Relaxed structures: R-3c TeO3(01-12) on P21 Te2O5(001)

1 cell of TeO3(01-12) on 1 of Te2O5(001), with [2-1-10] along [010]; the film is strained by +3.7% and −4.1% in the plane and −0.1% along its normal. The learned potential PET-MAD placed the film on the substrate, for up to three pairs of terminations. DFT then relaxed up to 6 Å on each side of the interface, with the rest of the substrate held and the rest of the film rigid, and the same atoms of each slab alone.

The interface (66 O and 24 Te atoms), relaxed in r2SCAN+rVV10:
90
Lattice="4.6808 0 0 0 5.3706 0 0 0 57.6" pbc="T T F"
O 1.762 0.84 6.529
Te 0.272 1.297 7.414
O 0.951 2.681 8.642
O 0.422 5.297 8.796
O 2.999 1.237 9.614
O 3.069 3.908 9.65
Te 1.829 2.623 10.326
Te 4.152 5.284 10.474
O 0.733 3.983 11.145
O 0.676 1.296 11.17
O 2.795 2.541 11.986
O 3.325 5.239 12.167
Te 2.35 1.25 13.347
O 3.993 1.565 14.183
O 1.652 2.97 14.281
Te 0.009 3.286 15.117
O 0.985 4.667 16.297
O 0.438 2.013 16.479
O 3.051 0.617 17.318
O 3.064 3.296 17.28
Te 1.836 4.66 17.949
Te 4.176 1.944 18.142
O 0.71 0.617 18.773
O 0.724 3.308 18.811
O 2.779 4.591 19.612
O 3.325 1.937 19.794
Te 2.35 3.318 20.974
O 3.993 3.634 21.81
O 1.652 5.039 21.908
Te 0.009 5.354 22.744
O 0.951 1.324 23.991
O 0.418 4.031 24.077
O 2.977 5.249 24.908
O 3.055 2.572 24.963
Te 1.81 1.279 25.656
Te 4.145 3.942 25.728
O 0.712 2.677 26.425
O 0.608 5.318 26.445
O 2.691 1.144 27.314
O 3.301 3.868 27.431
Te 2.234 4.968 28.587
O 3.647 0.437 29.585
O 2.557 3.204 29.671
O 1.047 1.331 30.834
O 0.383 4.047 30.864
Te 4.211 0.299 31.431
Te 1.905 2.991 31.404
O 3.415 1.954 31.951
O 2.695 4.667 31.993
O 0.274 0.146 33.19
O 1.181 2.819 33.175
O 2.707 1.012 34.447
O 3.429 3.695 34.446
Te 1.895 2.681 34.959
Te 4.239 5.366 34.962
O 0.354 1.675 35.468
O 1.096 4.356 35.472
O 2.591 2.521 36.742
O 3.546 5.205 36.741
O 1.098 0.678 38.008
O 0.354 3.36 38.011
Te 1.898 2.368 38.513
Te 4.238 5.052 38.513
O 3.437 1.371 39.017
O 2.695 4.06 39.013
O 1.205 2.219 40.285
O 0.25 4.906 40.286
O 2.695 0.375 41.556
O 3.439 3.063 41.553
Te 1.898 2.067 42.057
Te 4.239 4.753 42.058
O 0.354 1.074 42.557
O 1.096 3.756 42.561
O 2.591 1.921 43.831
O 3.546 4.605 43.83
O 1.098 0.078 45.097
O 0.354 2.76 45.1
Te 1.901 1.757 45.58
Te 4.241 4.437 45.656
O 3.426 0.755 46.156
O 2.696 3.417 46.184
O 1.084 1.611 47.323
O 0.267 4.281 47.49
O 2.781 5.212 48.59
O 3.499 2.38 48.723
Te 1.865 1.458 49.009
Te 4.238 4.133 49.348
O 1.182 3.079 49.765
O 0.528 0.441 49.895
O 3.577 4.085 51.02

The strained slab of R-3c TeO3(01-12) alone (36 O and 12 Te atoms), relaxed in r2SCAN+rVV10:
48
Lattice="4.6808 0 0 0 5.3706 0 0 0 34.56" pbc="T T F"
O 2.556 3.048 6.582
O 0.909 1.306 7.721
O 0.275 4.041 7.862
Te 1.901 2.983 8.228
Te 4.261 0.283 8.574
O 2.647 4.728 8.875
O 3.339 1.882 8.989
O 1.21 2.839 10.104
O 0.347 0.142 10.26
O 3.436 3.717 11.421
O 2.722 1.002 11.452
Te 1.897 2.685 11.913
Te 4.245 5.367 11.998
O 0.361 1.676 12.467
O 1.102 4.358 12.472
O 2.597 2.522 13.741
O 3.552 5.206 13.74
O 1.104 0.68 15.008
O 0.361 3.361 15.011
Te 1.905 2.369 15.512
Te 4.244 5.054 15.512
O 3.443 1.372 16.016
O 2.701 4.061 16.012
O 1.211 2.221 17.284
O 0.257 4.908 17.285
O 2.701 0.376 18.555
O 3.445 3.065 18.552
Te 1.904 2.068 19.056
Te 4.245 4.755 19.057
O 0.361 1.076 19.556
O 1.102 3.758 19.56
O 2.597 1.922 20.83
O 3.552 4.606 20.829
O 1.104 0.079 22.096
O 0.361 2.761 22.099
Te 1.907 1.759 22.579
Te 4.247 4.439 22.655
O 3.432 0.757 23.155
O 2.703 3.418 23.183
O 1.09 1.613 24.322
O 0.273 4.283 24.489
O 2.787 5.214 25.589
O 3.505 2.382 25.722
Te 1.871 1.46 26.008
Te 4.244 4.135 26.347
O 1.188 3.081 26.764
O 0.534 0.443 26.894
O 3.583 4.086 28.019
